Relaxed structures: Im-3m Na(111) on R-3m Bi(0001)

4 cells of Na(111) on 7 of Bi(0001), with [01-1] along [41-50]; the film is strained by +1.1% and +1.1% in the plane and −0.4% along its normal. The learned potential PET-MAD placed the film on the substrate, for up to three pairs of terminations. DFT then relaxed up to 6 Å on each side of the interface, with the rest of the substrate held and the rest of the film rigid, and the same atoms of each slab alone.

The interface (Bi42Na40), relaxed in r2SCAN+rVV10:
82
Lattice="-2.2618 11.7529 0 -9.0474 -7.8353 0 0 0 35.84" pbc="T T F"
Bi -9.053 -5.219 7.106
Bi -6.792 -1.302 7.106
Bi -2.268 -1.302 7.106
Bi -9.053 2.616 7.106
Bi -4.53 2.616 7.106
Bi -6.791 6.534 7.106
Bi -2.268 6.534 7.106
Bi -6.793 -3.911 8.707
Bi -9.055 0.007 8.707
Bi -4.531 0.007 8.707
Bi -0.007 0.007 8.707
Bi -6.793 3.925 8.707
Bi -2.269 3.925 8.707
Bi -4.531 7.842 8.707
Bi -9.05 -2.613 11.254
Bi -4.527 -2.613 11.254
Bi -6.788 1.305 11.254
Bi -2.265 1.305 11.254
Bi -9.05 5.223 11.254
Bi -4.527 5.223 11.254
Bi -2.265 9.14 11.254
Bi -6.776 -1.324 12.846
Bi -2.288 -1.313 12.845
Bi -9.052 2.608 12.834
Bi -6.782 6.549 12.844
Bi -9.026 -5.227 12.867
Bi -4.545 2.583 12.869
Bi -2.289 6.554 12.872
Bi -2.257 3.918 15.011
Bi -8.826 0.047 15.146
Bi -6.93 4.077 15.14
Bi -2.336 11.526 15.16
Bi -6.787 -3.942 15.348
Bi -4.546 0.03 15.372
Bi -4.5 7.834 15.381
Bi -9.158 -2.558 16.717
Bi -2.15 1.374 16.735
Bi -4.526 5.085 16.73
Bi -6.757 1.584 16.846
Bi -9.309 5.124 16.828
Bi -2.043 8.947 16.859
Bi -4.556 -2.608 17.128
Na -1.907 -1.265 18.469
Na -7.05 -0.999 18.508
Na -6.935 6.176 18.484
Na -2.257 3.93 18.718
Na -7.681 -4.156 19.144
Na -4.299 0.903 19.137
Na -9.048 2.639 19.209
Na -3.882 7.17 19.158
Na -9.871 -0.845 20.523
Na -0.397 1.146 20.497
Na -5.593 3.702 20.532
Na -4.539 -2.602 20.627
Na -6.743 0.26 21.853
Na -8.146 5.834 21.853
Na -3.244 9.651 21.852
Na -2.244 3.965 22.047
Na -7.863 -3.138 22.826
Na -3.354 0.613 22.835
Na -4.628 6.559 22.848
Na -9.059 2.642 23.006
Na -9.051 -6.491 24.214
Na -4.528 -2.574 24.214
Na -10.182 -0.615 24.214
Na -5.659 3.303 24.214
Na -6.79 0.041 25.445
Na -2.267 3.959 25.445
Na -7.921 5.917 25.445
Na -3.397 9.835 25.445
Na -7.923 -3.22 26.766
Na -3.399 0.698 26.766
Na -9.054 2.657 26.766
Na -4.53 6.574 26.766
Na -9.058 -6.478 27.735
Na -4.534 -2.561 27.735
Na -10.189 -0.602 27.735
Na -5.665 3.316 27.735
Na -6.792 0.057 28.878
Na -2.269 3.975 28.878
Na -7.923 5.934 28.878
Na -3.399 9.851 28.878

The strained slab of Im-3m Na(111) alone (Na40), relaxed in r2SCAN+rVV10:
40
Lattice="-2.2618 11.7529 0 -9.0474 -7.8353 0 0 0 24" pbc="T T F"
Na -6.621 0.033 6.79
Na -2.356 3.926 6.78
Na -7.781 6.01 6.778
Na -3.588 9.882 6.778
Na -9.075 2.667 7.874
Na -7.944 -3.212 8.012
Na -4.478 6.593 8.123
Na -3.389 0.74 8.188
Na -9.021 -6.479 8.885
Na -4.54 -2.569 8.932
Na -10.152 -0.579 8.851
Na -5.692 3.325 8.907
Na -7.92 5.931 10.249
Na -3.399 9.843 10.249
Na -6.798 0.048 10.253
Na -2.263 3.977 10.261
Na -7.919 -3.224 11.537
Na -9.051 2.655 11.479
Na -3.409 0.703 11.612
Na -4.53 6.581 11.585
Na -9.054 -6.485 12.559
Na -4.531 -2.568 12.559
Na -10.185 -0.609 12.559
Na -5.662 3.309 12.559
Na -6.793 0.047 13.79
Na -2.27 3.965 13.79
Na -7.924 5.923 13.79
Na -3.401 9.841 13.79
Na -7.926 -3.214 15.11
Na -3.402 0.704 15.11
Na -9.057 2.663 15.11
Na -4.533 6.58 15.11
Na -9.061 -6.473 16.079
Na -4.537 -2.555 16.079
Na -10.192 -0.596 16.079
Na -5.668 3.322 16.079
Na -6.795 0.063 17.222
Na -2.272 3.981 17.222
Na -7.926 5.94 17.222
Na -3.403 9.857 17.222
